Relaxed structures: amorphous Ge64W21Ti9Bi6 oxide

A learned potential made each cell by melting and quenching, and DFT then relaxed it at 0 K.

A cell of the glass, with its volume free (Bi2Ge20O70Ti3W7), relaxed in r2SCAN+rVV10:
102
Lattice="11.7914 0 0 0 11.7914 0 0 0 11.7914" pbc="T T T"
W 6.974 11.366 0.391
O 8.38 3.345 0.481
O 0.02 10.678 0.495
O 6.133 5.268 0.573
Ge 10.104 10.423 0.58
O 8.794 11.647 0.681
Ti 1.225 9.256 0.786
Ge 10.121 3.345 0.899
O 7.669 9.061 1.138
O 10.541 1.78 1.539
O 3.798 4.168 1.491
O 1.086 5.037 1.528
O 0.468 7.702 1.462
O 5.871 10.935 1.732
O 1.609 2.199 1.805
O 2.5 9.738 1.824
O 10.298 4.69 1.967
Ge 2.26 3.812 2.119
O 9.824 7.15 2.062
W 11.533 6.155 2.173
O 10.038 9.773 2.229
W 8.324 8.083 2.439
Bi 5.029 5.674 2.484
Ge 0.145 1.637 2.61
O 7.164 6.8 2.726
Bi 4.048 10.594 3.117
O 0.342 11.757 3.071
O 4.708 8.543 3.28
O 6.066 3.95 3.39
Ge 10.902 10.597 3.56
O 4.752 1.48 3.656
O 0.061 6.203 3.835
O 11.573 2.794 3.883
O 2.34 4.094 3.865
O 8.363 9.002 4.021
O 7.584 1.742 4.088
O 11.684 9.248 4.317
O 9.666 11.58 4.281
W 5.913 2.476 4.439
O 4.898 6.219 4.78
Ge 1.123 3.333 4.893
Ti 4.927 8.169 5.046
O 4.805 10.159 5.247
Ti 8.388 0.502 5.294
O 1.766 1.801 5.449
O 2.201 10.355 5.45
Ge 7.909 9.077 5.734
O 4.976 3.472 5.785
Ge 0.808 9.371 5.84
O 6.531 8.082 5.898
O 7.66 10.767 6.003
O 6.293 1.297 6.111
O 0.63 4.432 6.119
Ge 4.835 5.169 6.189
O 3.663 8.255 6.423
O 9.212 8.241 6.522
O 9.391 1.175 6.635
O 1.081 7.821 6.586
Ge 3.632 10.293 6.619
O 3.783 0.455 6.675
O 11.402 10.271 6.78
O 3.301 5.572 6.864
Ge 2.427 1.541 7.047
O 6.182 5.555 7.266
O 7.964 3.252 7.421
Ge 2.485 7.082 7.442
W 5.671 0.573 7.736
O 2.615 3.126 7.802
Ge 1.297 4.338 7.756
O 5.236 10.617 7.85
O 1.23 0.697 7.994
Ge 7.519 4.796 8.04
O 8.988 5.744 8.027
Ge 8.689 1.789 8.101
Ge 9.203 7.463 8.101
O 2.671 10.098 8.116
O 1.41 5.933 8.406
Ge 10.872 9.827 8.367
O 11.704 3.548 8.529
O 7.341 0.752 8.559
O 9.236 10.49 8.64
O 10.72 8.083 8.72
O 4.757 1.576 8.786
O 3.268 7.736 8.915
O 7.893 8.075 9.145
O 9.676 1.906 9.517
Ge 1.207 0.055 9.62
O 0.092 10.49 9.594
O 7.061 4.451 9.725
W 3.134 9.345 9.841
Ge 11.263 2.615 9.892
Ge 8.386 9.578 9.894
O 2.586 11.158 10.426
O 0.511 1.381 10.555
O 4.656 9.381 10.609
O 7.028 10.46 10.562
O 1.924 8.613 11.029
O 9.627 9.308 11.123
O 10.947 3.731 11.209
W 7.55 4.776 11.459
O 8.646 6.083 11.462
O 6.448 1.126 11.727

A cell of the glass, with its volume free (Bi2Ge20O67Ti3W6), relaxed in r2SCAN+rVV10:
98
Lattice="11.9405 0 0 0 11.9405 0 0 0 11.9405" pbc="T T T"
Ge 4.487 7.215 0.029
O 4.537 3.789 0.099
O 2.044 10.696 0.449
O 4.373 8.883 0.514
O 6.582 11.175 0.627
O 8.786 8.04 0.714
O 11.019 11.864 0.705
O 7.599 3.492 0.887
O 1.951 4.631 0.946
W 9.596 6.53 1.018
Bi 9.457 10.487 1.04
O 11.389 6.873 1.173
Ge 9.017 2.538 1.255
Ge 3.67 4.696 1.328
Ge 0.184 8.529 1.271
Ge 3.033 9.576 1.406
O 2.759 1.486 1.536
O 4.366 6.28 1.527
O 5.61 1.813 1.666
O 8.426 0.936 1.768
Ge 6.72 0.442 1.869
O 1.819 8.358 1.867
O 10.965 9.439 2.163
Ge 4.058 2.095 2.523
O 9.728 3.336 2.641
O 9.02 5.847 2.594
O 3.892 3.807 2.816
O 3.737 10.305 2.832
O 6.564 11.783 3.509
W 8.88 4.413 3.967
O 4.207 1.444 4.116
O 7.985 2.83 4.525
O 7.482 5.419 4.614
Ge 3.378 10.179 4.56
Ge 5.484 0.435 4.766
O 1.8 10.823 4.817
O 10.102 4.652 5.117
O 3.85 8.629 5.244
O 4.581 11.094 5.476
O 6.322 1.163 6.105
Ge 7.329 2.573 6.148
O 5.577 6.901 6.287
Ti 6.999 5.843 6.393
O 8.48 6.944 6.634
Ge 4.921 8.482 6.635
Bi 0.897 11.138 6.697
O 6.686 4.025 6.778
O 8.741 2.085 7.104
O 1.441 9.182 7.117
O 6.219 9.613 7.095
O 11.609 2.171 7.532
O 10.24 11.791 7.637
O 3.949 2.56 7.664
O 2.565 11.934 7.787
W 10.137 1.644 8.205
O 4.066 8.466 8.16
O 9.732 8.879 8.175
Ge 8.516 7.363 8.333
O 11.721 4.881 8.456
O 7.186 5.989 8.464
Ge 2.337 8.554 8.453
W 3.655 1.187 8.643
O 1.842 6.868 8.656
O 8.089 11.051 8.684
Ge 6.763 9.875 8.756
O 4.453 5.505 8.891
W 9.885 10.425 9.04
O 5.214 0.435 9.119
O 11.749 10.357 9.22
O 9.739 3.312 9.271
O 9.718 6.475 9.291
O 7.465 8.364 9.297
Ge 2.89 5.831 9.596
W 10.552 4.891 9.679
Ge 6.006 5.607 9.701
O 10.421 0.837 9.91
O 2.336 9.564 9.895
O 2.17 4.281 9.979
O 2.964 1.704 10.23
O 5.874 10.185 10.215
O 6.578 4.063 10.257
Ge 0.944 10.253 10.702
O 0.918 0.1 10.782
O 9.542 10.139 10.766
Ge 5.764 11.761 10.975
O 6.593 1.399 11.083
O 11.681 4.79 11.143
O 3.043 6.746 11.096
O 5.913 6.745 11.065
Ge 1.269 3.955 11.439
Ge 11.337 1.155 11.46
O 0.052 8.976 11.516
O 9.293 5.439 11.619
O 0.858 2.261 11.701
Ti 6.218 3.059 11.707
O 4.161 11.919 11.685
Ti 2.537 0.669 11.847
O 10.181 2.465 11.934

A cell of the glass, with its volume free (Bi2Ge20O68Ti2W7), relaxed in r2SCAN+rVV10:
99
Lattice="11.815 0 0 0 11.815 0 0 0 11.815" pbc="T T T"
O 8.22 3.933 0.066
Ti 2.3 0.084 0.261
O 2.057 8.411 0.283
O 6.248 11.05 0.28
O 5.432 5.004 0.483
O 8.299 8.95 0.601
Ge 6.626 3.744 0.737
O 1.012 5.87 0.948
Ge 7.164 7.651 0.944
O 11.194 8.523 0.938
O 3.872 10.436 0.904
O 5.541 8.306 0.999
O 0.878 10.928 0.95
O 9.852 6.021 1.059
O 9.948 11.106 1.108
Ge 0.955 9.252 1.323
Ge 9.733 9.382 1.401
Ge 11.352 5.887 1.885
O 9.065 1.89 2.023
O 2.723 0.436 2.22
W 10.316 0.717 2.242
O 0.187 1.504 2.227
O 6.661 3.337 2.421
O 7.441 6.905 2.514
Ge 4.204 11.247 2.473
O 5.551 0.49 2.634
O 11.472 4.321 2.751
O 1.321 9.033 3.008
O 9.46 9.132 3.102
Ge 1.498 1.207 3.415
O 11.353 6.845 3.365
O 2.598 2.574 3.518
O 9.967 0.096 3.808
O 4.069 10.104 3.768
Bi 7.163 0.845 3.941
Ge 6.173 3.926 4.014
O 4.52 4.535 3.982
Ge 10.33 8.042 4.162
Ge 7.491 6.785 4.261
O 0.921 11.609 4.272
W 0.121 4.076 4.525
Ge 0.933 9.868 4.504
O 7.361 5.07 4.565
O 0.278 2.327 4.74
Ge 3.199 3.689 4.735
O 3.647 7.196 4.722
O 6.29 2.466 4.937
O 1.775 4.794 4.928
O 9.045 7.216 5.015
O 11.3 9.104 5.149
O 6.308 7.657 5.17
Ge 3.669 10.422 5.467
O 3.524 0.338 5.591
O 10.736 4.635 5.612
O 6.437 11.443 5.6
O 2.115 9.627 5.738
W 4.618 7.427 6.087
O 3.426 2.966 6.268
O 4.666 9.314 6.408
O 5.179 5.635 6.583
Ti 3.674 1.399 7.165
O 0.283 6.759 7.176
O 8.259 0.806 7.303
O 5.443 1.342 7.405
O 3.241 7.208 7.389
W 6.768 11.809 7.368
O 7.076 10.057 7.891
O 7.687 5.127 8.004
O 3.384 11.245 7.984
Ge 6.073 5.687 8.104
Bi 9.524 6.182 8.086
W 1.652 6.662 8.236
O 5.926 7.481 8.197
O 2.036 4.99 8.328
O 1.774 8.86 8.588
O 2.843 1.947 8.733
O 8.679 7.961 8.85
Ge 7.087 8.623 8.932
W 2.771 10.144 9.242
O 6.316 0.231 9.377
O 5.274 4.835 9.403
O 9.899 5.441 10.041
O 0.887 6.832 9.995
O 4.083 9.442 10.267
O 1.732 11.042 10.342
Ge 3.028 2.084 10.436
O 6.559 9.058 10.507
Ge 4.382 4.989 10.885
O 3.422 6.438 10.98
O 3.98 0.715 11.083
W 6.551 0.709 11.073
O 3.264 3.681 11.059
O 8.233 0.906 11.207
O 1.635 1.618 11.487
Ge 8.937 5.478 11.454
O 7.527 6.537 11.455
Ge 1.782 6.798 11.485
O 5.951 2.376 11.655
Ge 5.238 9.603 11.653

A cell of the glass, with its volume free (Bi2Ge20O67Ti3W6), relaxed in r2SCAN+rVV10:
98
Lattice="11.4287 0 0 0 11.4287 0 0 0 11.4287" pbc="T T T"
Ge 4.471 3.369 0.095
O 10.568 1.868 0.312
Ge 8.447 5.122 0.275
O 3.343 4.583 0.661
O 5.269 6.608 0.696
O 10.576 8.005 0.75
W 0.357 0.375 0.793
O 1.108 10.092 0.843
Ge 3.312 6.329 0.897
Ge 8.851 8.08 1.127
O 1.39 6.322 1.186
O 5.7 3.057 1.307
O 8.275 3.652 1.29
Ge 6.348 1.438 1.455
O 8.575 6.361 1.506
O 5.36 9.144 1.608
O 10.211 11.155 1.726
O 1.282 1.157 1.972
O 5.048 0.577 2.203
O 10.693 4.523 2.218
Ge 5.294 7.503 2.265
O 3.599 7.011 2.511
O 8.463 9.059 2.505
O 7.704 1.329 2.552
Ge 9.29 3.524 2.7
W 0.534 5.754 2.659
Ge 4.966 10.391 2.796
Ge 9.235 0.551 2.902
O 3.181 10.261 2.896
O 10.057 2.078 3.301
O 6.371 7.138 3.547
O 11.336 7.092 3.534
O 1.856 4.925 3.561
O 8.58 4.335 4.103
O 5.973 10.036 4.174
Bi 7.599 8.682 4.392
O 8.98 11.053 4.383
Ge 2.493 10.314 4.465
O 2.554 8.55 4.898
O 0.878 10.845 4.887
O 11.246 4.71 5.047
O 2.693 3.109 5.253
Ge 1.588 4.467 5.322
O 3.72 11.079 5.441
W 9.476 4.886 5.641
O 2.124 6.098 5.878
Ge 8.916 0.404 5.987
O 7.463 1.399 5.981
O 8.926 6.507 5.957
O 10.485 1.244 6.121
Ge 0.471 0.227 6.437
W 2.08 7.806 6.497
O 0.327 7.925 6.819
O 9.053 3.805 6.9
O 1.978 0.959 6.966
O 4.618 1.417 7.027
Ti 2.984 2.61 7.01
O 1.291 3.785 7.039
O 8.767 10.55 7.137
O 2.501 9.605 7.212
Ge 6.376 1.751 7.31
O 4.025 4.306 7.283
W 3.815 10.912 7.338
O 5.23 9.976 7.492
O 6.483 3.439 7.653
O 11.381 10.618 7.733
O 10.832 5.572 7.888
O 3.007 7.314 8.002
O 6.23 6.108 8.075
Ge 10.925 7.26 8.337
Ge 0.505 4.291 8.521
W 5.307 4.672 8.488
O 9.549 8.244 8.524
Ti 9.859 10.129 8.627
O 6.623 0.74 8.691
O 2.664 2.66 8.873
O 11.136 2.884 9.121
O 3.499 11.415 9.12
Ge 2.533 6.511 9.541
O 0.78 7.47 9.547
O 1.607 5.019 9.643
O 4.175 5.737 9.641
O 9.049 11.272 9.802
Ge 7.735 0.945 10.017
Ge 2.72 1.333 9.98
O 8.396 2.566 9.994
O 5.34 3.497 10
O 11.056 9.74 10.167
Bi 6.28 7.392 10.269
Ge 10.036 2.947 10.49
O 7.267 5.528 10.498
O 1.189 0.743 10.559
O 9.955 4.68 10.857
O 2.836 7.489 11.004
O 7.891 8.454 11.155
Ti 0.483 8.686 11.198
O 6.791 0.584 11.427
O 3.608 1.841 11.388

A cell of the glass, with its volume free (Bi2Ge20O70Ti3W7), relaxed in r2SCAN+rVV10:
102
Lattice="11.8377 0 0 0 11.8377 0 0 0 11.8377" pbc="T T T"
O 10.52 5.741 0.028
W 0.508 6.339 0.008
O 11.402 1.964 0.248
O 3.471 4.637 0.232
Ge 10.579 0.434 0.372
O 11.757 8.009 0.438
O 4.757 11.006 0.397
O 6.715 8.931 0.522
O 11.65 10.877 0.515
O 2.149 2.35 0.659
O 6.225 3.462 0.844
O 9.191 9.272 0.993
W 6.318 10.67 0.982
Ge 10.907 9.404 1.141
O 6.947 0.565 1.483
W 1.912 3.876 1.49
O 1.133 5.709 1.651
O 9.759 0.491 1.919
O 7.935 5.329 2.04
Ge 7 3.875 2.346
Ge 8.227 0.938 2.608
O 0.588 3.279 2.629
O 3.238 3.975 2.754
O 11.53 9.386 2.798
O 6.147 10.254 2.816
O 8.113 2.659 2.933
O 9.649 7.479 3.012
Ge 8.926 5.95 3.341
O 10.34 4.946 3.418
O 5.848 4.289 3.603
Ge 11.352 3.689 3.961
Ge 10.925 8.246 3.959
O 7.928 11.799 4.019
O 4.644 1.822 4.127
Ge 4.328 3.606 4.067
O 10.474 2.312 4.517
Ti 6.855 10.372 4.501
O 0.368 7.188 4.575
O 7.909 5.995 4.753
O 6.857 8.475 4.765
O 10.706 11.531 5.087
O 1.251 1.602 5.222
O 0.501 4.389 5.281
O 10.123 8.886 5.343
Ge 11.402 1.207 5.543
O 5.428 11.101 5.492
O 3.533 3.92 5.554
O 5.24 6.282 5.595
W 5.026 1.035 5.753
Ge 0.108 6.045 5.87
W 6.751 7.01 5.866
O 8.028 10.427 6.136
Ge 9.807 10.416 6.107
O 10.256 6.171 6.277
O 6.374 1.851 6.398
Bi 2.039 2.912 6.697
O 3.657 1.337 6.852
O 1.263 6.01 7.199
O 11.324 1.621 7.251
O 9.64 3.772 7.312
O 7.615 5.968 7.31
O 6.267 8.183 7.348
Ge 9.279 5.451 7.545
O 10.484 10.703 7.694
O 8.963 8.66 7.866
O 11.518 8.052 7.955
Ti 7.475 9.603 7.95
Ge 10.174 2.441 8.331
O 2.419 11.041 8.331
Ge 1.006 7.123 8.548
O 7.576 11.228 8.712
O 8.711 1.712 8.814
Ge 10.476 9.251 8.758
O 2.404 8.1 8.909
O 9.712 5.94 9.163
O 3.581 5.654 9.387
O 11.4 2.965 9.499
Bi 6.244 7.009 9.506
O 0.137 10.019 9.626
O 7.112 8.898 9.716
O 2.608 3.039 9.764
W 1.646 10.907 9.849
Ge 8.176 0.413 10.018
O 0.484 6.231 9.962
O 5.571 3.822 10.092
O 1.294 0.761 10.373
W 3.782 4.233 10.361
O 9.802 9.013 10.371
Ge 3.102 8.156 10.538
O 9.835 0.299 10.65
O 4.777 7.948 10.669
O 6.975 1.507 10.764
Ti 0.708 2.53 10.818
O 8.362 4.12 10.811
Ge 9.137 5.714 10.805
O 2.659 9.836 10.971
Ge 6.919 3.182 11.091
O 7.957 6.971 11.129
Ge 8.217 9.019 11.26
O 7.668 10.887 11.315
O 0.951 4.304 11.605
O 2.233 7.093 11.618

A cell of the glass, with its volume free (Bi2Ge20O67Ti3W6), relaxed in r2SCAN+rVV10:
98
Lattice="11.9198 0 0 0 11.9198 0 0 0 11.9198" pbc="T T T"
O 1.515 6.839 0.046
O 11.414 8.663 0.041
O 4.119 3.961 0.241
O 8.903 4.32 0.395
O 6.236 5.848 0.564
O 11.786 1.836 0.924
O 4.63 8.212 0.886
O 2.239 9.486 0.867
W 1.011 8.223 0.97
O 10.209 11.443 1.028
O 11.799 4.69 1.079
Ge 5.348 4.547 1.329
O 4.618 11.013 1.606
O 6.528 3.336 1.761
Ge 8.259 3.537 1.814
O 8.863 1.922 1.921
Ge 0.414 3.223 1.862
Ti 10.444 1.081 1.964
Ti 3.985 9.591 2.022
O 2.061 3.349 2.419
O 0.858 7.871 2.738
O 4.602 5.113 2.802
O 8.832 4.568 3.107
O 11.269 2.833 3.213
O 2.43 9.898 3.438
O 7.02 6.753 3.546
O 5.058 8.973 3.639
O 10.725 0.509 3.721
O 7.916 9.529 4.142
Ge 2.33 3.12 4.153
O 11.442 9.525 4.234
Ge 7.871 5.359 4.306
Ge 4.954 4.462 4.394
W 6.586 8.37 4.35
W 1.237 9.043 4.41
O 4.044 2.952 4.482
O 1.395 1.77 4.727
Ge 11.528 1.801 4.745
O 6.626 4.204 4.8
O 1.781 4.587 4.977
Bi 9.73 10.806 5.065
O 1.808 7.492 5.183
O 4.328 5.731 5.434
O 8.846 6.035 5.524
O 8.509 0.838 5.717
O 10.73 3.037 5.713
Ti 2.589 5.931 5.824
O 11.523 0.365 6.041
O 6.461 8.057 6.048
O 1.444 10.021 5.99
O 5.998 0.003 6.448
Ge 0.952 11.492 6.801
O 2.485 0.449 6.855
W 7.333 0.898 7.034
O 9.935 10.078 7.117
O 3.45 3.14 7.426
Ge 10.792 3.551 7.372
O 6.766 2.593 7.498
O 2.378 5.88 7.598
Bi 8.614 6.555 7.555
O 0.575 3.665 7.841
O 10.018 5.008 7.873
W 3.208 1.573 8.127
O 9.984 2.215 8.229
O 6.993 5.359 8.19
O 0.499 11.13 8.428
O 8.087 11.87 8.411
Ge 9.079 10.354 8.577
Ge 1.483 4.873 8.696
O 7.796 9.155 8.651
O 4.895 9.527 8.676
Ge 6.746 3.792 8.837
O 4.708 0.676 8.856
O 10.382 8.003 9.097
O 2.017 1.676 9.346
O 0.434 6.138 9.387
O 5.173 3.664 9.593
Ge 4.538 11.003 9.628
Ge 6.375 9.245 9.655
Ge 9.564 2.572 9.896
O 0.995 8.836 9.902
Ge 1.238 10.59 9.916
O 7.91 3.148 9.981
O 2.409 4.277 10.027
W 11.574 7.528 10.243
O 9.811 10.401 10.157
O 2.91 10.941 10.217
O 10.8 3.714 10.433
Ge 4.038 4.627 10.537
O 4.263 6.36 10.54
O 5.994 10.728 10.612
O 6.593 7.852 10.653
O 9.664 1.162 10.887
O 0.336 11.44 11.128
Ge 10.513 11.592 11.233
O 10.482 6.407 11.296
Ge 5.361 7.151 11.688
Ge 10.51 4.747 11.816
